Relaxed surfaces of Hf3Lu4O12 (P-1)

Miller indices refer to the conventional cell with roughly a = 6.3 Å, b = 6.3 Å, c = 6.3 Å, alpha = 99.4°, beta = 99.3°, gamma = 99.4°. A slab's termination, or an adsorbate's site, needn't be the most stable one. Unless it was free, the lattice is the bulk crystal's, which may come from another functional.

A (111) slab (12 Hf, 16 Lu and 48 O atoms), relaxed in r2SCAN:
76
Lattice="9.5351 0 0 4.6692 8.4111 0 0 0 26.658" pbc="T T F"
O 10.851 4.122 7.918
O 7.659 3.318 7.979
O 0.801 0.897 8.07
O 8.221 6.72 8.2
O 11.367 8.047 8.232
O 3.933 1.571 8.337
Hf 2.601 0.078 8.662
Lu 6.219 1.712 8.718
Hf 9.544 2.776 8.731
Lu 10.341 6.164 8.7
Lu 13.4 7.807 9.039
Lu 3.184 3.621 9.053
Hf 7.054 5.082 9.1
O 5.867 6.889 9.24
O 5.436 3.797 9.337
O 12.397 5.773 9.469
O 8.34 1.395 9.806
O 8.901 4.554 9.858
O 1.583 2.601 10.129
O 3.02 0.089 10.619
O 5.898 1.418 10.848
O 10.279 6.703 10.91
O 6.683 5.292 11.163
O 3.495 4.016 11.318
O 13.413 7.408 11.287
Hf 12.085 5.856 11.554
Lu 5.545 3.436 11.66
Lu 6.119 7.355 11.668
Hf 4.765 0.008 11.845
Lu 8.035 1.022 11.95
Lu 8.701 5.018 12.023
Hf 2.094 2.538 12.109
O 0.771 1.001 12.345
O 7.625 3.09 12.436
O 10.721 4.385 12.391
O 3.936 1.73 12.765
O 8.28 7.051 12.829
O 11.061 8.28 13.071
O 12.595 5.831 13.587
O 5.841 7.06 13.829
O 5.515 3.97 13.893
O 1.826 2.61 14.222
O 8.266 1.314 14.267
O 8.68 4.698 14.313
Hf 7.357 3.162 14.549
Lu 0.751 0.682 14.635
Lu 10.952 4.678 14.708
Hf 4.686 5.691 14.813
Lu 3.906 2.264 14.999
Lu 8.001 6.756 14.99
Hf 11.57 8.255 15.104
O 5.956 1.684 15.34
O 10.243 6.703 15.371
O 2.768 0.408 15.495
O 13.377 7.408 15.748
O 3.554 4.282 15.81
O 6.431 5.611 16.039
O 7.868 3.099 16.529
O 10.085 1.146 16.8
O 10.646 4.305 16.852
O 11.258 8.338 17.189
O 4.015 1.903 17.321
O 8.253 7.222 17.418
Hf 2.398 0.618 17.558
Lu 6.267 2.079 17.605
Lu 10.255 6.304 17.619
Hf 9.443 2.923 17.927
Lu 3.233 3.988 17.94
Hf 6.85 5.622 17.996
Lu 13.314 7.947 17.958
O 5.518 4.129 18.321
O 12.289 6.064 18.426
O 5.899 7.391 18.458
O 8.65 4.803 18.588
O 8.135 1.578 18.74
O 1.793 2.382 18.679

A (02-1) slab (12 Hf, 16 Lu and 48 O atoms), relaxed in r2SCAN:
76
Lattice="6.2365 0 0 3.0398 12.6994 0 0 0 26.2963" pbc="T T F"
O 6.559 4.703 7.651
O 3.419 2.777 7.805
O 0.668 0.837 7.914
O 3.662 6.196 7.992
O 3.699 10.296 8.095
O 6.311 12.007 8.193
Lu 5.676 2.753 8.334
Lu 8.553 11.933 8.538
Hf 2.514 1.241 8.716
Lu 2.334 4.628 8.652
Lu 2.888 8.158 8.706
Hf 5.54 6.059 8.765
O 5.145 8.167 8.765
Hf 5.57 10.141 8.779
O 7.574 9.752 9.133
O 7.477 6.605 9.283
O 4.687 1.21 9.528
O 1.34 2.83 9.553
O 4.993 4.326 9.714
O 8.861 11.844 10.639
O 2.493 0.746 10.789
O 5.345 10.207 10.762
O 2.864 8.134 10.882
O 2.654 4.897 11.009
O 5.248 6.605 11.141
Lu 7.828 10.045 11.33
Hf 4.582 0.778 11.48
Lu 7.508 6.483 11.482
Lu 1.715 2.774 11.681
Hf 4.561 4.609 11.679
Hf 4.626 8.523 11.824
Lu 4.445 11.975 11.922
O 3.951 2.691 11.997
O 6.559 4.419 12.215
O 6.409 1.16 12.326
O 6.69 8.566 12.479
O 6.917 11.761 12.511
O 3.415 10.07 12.624
O 1.582 6.514 13.672
O 4.317 4.822 13.786
O 4.544 8.018 13.817
O 1.785 2.724 13.97
O 4.675 12.164 14.081
O 4.243 1.194 14.299
Lu 6.789 4.608 14.374
Hf 6.608 8.06 14.472
Lu 6.479 1.111 14.615
Hf 6.673 11.974 14.618
Hf 3.612 3.106 14.817
Lu 3.726 10.1 14.814
Lu 3.406 6.539 14.966
O 5.986 9.979 15.155
O 8.58 11.687 15.288
O 2.134 8.45 15.415
O 5.701 3.138 15.507
O 5.889 6.376 15.534
O 2.373 4.74 15.658
O 6.241 12.257 16.582
O 0.617 1.055 16.744
O 3.507 2.674 16.769
O 3.757 9.979 17.013
O 3.66 6.831 17.164
Hf 5.664 6.442 17.517
O 6.089 8.417 17.532
Hf 5.694 10.525 17.531
Hf 5.68 2.643 17.58
Lu 2.109 8.425 17.59
Lu 8.9 11.956 17.644
Lu 2.681 4.651 17.758
Lu 2.518 1.131 17.963
O 4.923 4.577 18.103
O 7.535 6.287 18.201
O 7.572 10.388 18.304
O 1.29 3.047 18.382
O 4.775 1.108 18.491
O 4.675 11.881 18.645

A (10-2) slab (12 Hf, 16 Lu and 48 O atoms), relaxed in r2SCAN:
76
Lattice="6.4379 0 0 2.9688 12.658 0 0 0 25.9915" pbc="T T F"
O 4.249 5.245 7.596
O 4.301 1.798 7.795
O 7.362 3.942 7.899
O 0.825 0.05 7.99
O 7.358 6.927 7.98
O 7.438 11.132 8.064
Hf 3.308 3.527 8.424
Lu 3.019 0.11 8.452
Lu 6.461 2.071 8.578
Hf 6.09 5.451 8.569
Lu 2.979 6.865 8.708
Lu 6.64 8.945 8.671
Hf 2.906 11.001 8.714
O 2.431 9.031 8.892
O 5.043 7.348 9.132
O 4.975 10.543 9.272
O 2.195 2.066 9.388
O 5.107 3.666 9.481
O 2.713 4.953 9.762
O 6.398 12.56 10.548
O 9.046 11.28 10.625
O 6.525 5.684 10.722
O 6.324 1.495 10.771
O 6.562 8.95 10.806
O 2.801 7.306 10.994
Lu 5.039 7.3 11.341
Hf 5.432 10.769 11.292
Lu 2.027 1.599 11.527
Lu 5.561 3.57 11.589
Hf 2.024 5.455 11.567
Lu 8.559 9.3 11.578
Hf 5.128 0.154 11.725
O 1.298 3.614 12.057
O 4.094 1.928 12.153
O 4.268 9.357 12.236
O 4.087 5.194 12.259
O 4.506 12.244 12.421
O 7.136 10.959 12.479
O 5.488 7.181 13.512
O 1.68 5.897 13.571
O 5.568 0.289 13.733
O 5.561 3.554 13.839
O 8.356 8.784 13.756
O 1.919 1.869 13.935
Hf 4.527 5.329 14.266
Hf 1.193 0.028 14.425
Lu 4.094 1.913 14.402
Lu 4.064 8.84 14.414
Lu 1.19 3.884 14.464
Hf 7.192 7.372 14.699
Lu 7.584 10.841 14.65
O 3.385 10.835 14.997
O 3.331 3.988 15.221
O 6.062 9.191 15.185
O 6.099 12.457 15.27
O 6.225 5.581 15.444
O 3.577 6.861 15.366
O 0.504 0.53 16.229
O 4.548 1.817 16.511
O 1.022 3.417 16.603
O 7.648 7.598 16.719
O 7.581 10.793 16.859
O 3.754 9.11 17.1
Hf 3.279 7.14 17.277
Lu 5.984 9.196 17.321
Lu 3.207 11.276 17.283
Hf 3.565 0.032 17.422
Lu 3.194 3.412 17.413
Lu 6.636 5.372 17.539
Hf 6.347 1.956 17.568
O 5.185 7.008 17.928
O 2.392 5.433 18.002
O 5.266 11.213 18.011
O 2.293 1.541 18.093
O 5.354 3.685 18.196
O 5.406 0.238 18.395

A (2-10) slab (12 Hf, 16 Lu and 48 O atoms), relaxed in r2SCAN:
76
Lattice="6.2586 0 0 3.0258 13.031 0 0 0 26.1278" pbc="T T F"
O 1.649 6.545 7.706
O 4.681 8.333 7.728
O 4.619 4.546 7.855
O 7.866 10.091 7.992
O 4.347 1.716 8.133
O 1.528 2.759 8.175
Lu 5.749 6.49 8.302
Hf 5.78 3.098 8.613
Lu 2.54 4.856 8.63
Lu 2.692 8.239 8.617
Hf 2.605 1.028 8.724
Lu 5.832 9.808 8.753
Hf 8.589 11.725 8.932
O 0.618 0.25 8.971
O 6.531 12.162 9.092
O 3.853 10.44 9.389
O 6.646 4.843 9.495
O 6.633 8.006 9.608
O 3.736 6.55 9.667
O 5.581 2.639 10.561
O 2.695 1.191 10.654
O 2.721 4.376 10.819
O 8.565 11.763 10.948
O 2.476 8.846 11.097
O 5.875 10.164 11.169
Lu 0.426 0.853 11.327
Hf 3.809 10.315 11.51
Lu 6.881 4.355 11.58
Hf 3.501 6.215 11.634
Hf 6.834 8.269 11.596
Lu 6.552 12.3 11.601
Lu 3.707 2.8 11.878
O 7.702 6.418 12.042
O 4.845 7.763 12.096
O 4.866 4.776 12.267
O 4.499 12.234 12.332
O 1.358 2.438 12.489
O 4.781 0.931 12.574
O 6.975 8.561 13.639
O 3.553 10.067 13.554
O 6.861 11.795 13.796
O 3.468 6.222 13.861
O 3.488 3.235 14.032
O 6.89 4.58 14.086
Lu 4.626 8.198 14.25
Hf 1.5 2.729 14.532
Hf 4.833 4.783 14.494
Lu 7.711 6.643 14.547
Lu 4.808 11.729 14.527
Hf 4.525 0.683 14.618
Lu 7.908 10.145 14.8
O 2.459 0.835 14.959
O 5.858 2.152 15.031
O 9.053 12.267 15.18
O 5.612 6.622 15.309
O 5.638 9.807 15.473
O 2.753 8.359 15.566
O 1.7 2.992 16.52
O 4.598 4.448 16.461
O 1.688 6.155 16.633
O 4.48 0.558 16.739
O 4.828 11.867 17.036
O 7.716 10.748 17.157
Hf 9.029 12.304 17.196
Lu 2.502 1.19 17.374
Hf 5.729 9.97 17.403
Lu 5.642 2.759 17.511
Lu 5.794 6.142 17.497
Hf 2.554 7.9 17.515
Lu 2.584 4.508 17.826
O 6.805 8.239 17.953
O 3.987 9.282 17.995
O 0.468 0.907 18.136
O 3.715 6.452 18.273
O 3.652 2.666 18.399
O 6.685 4.453 18.422
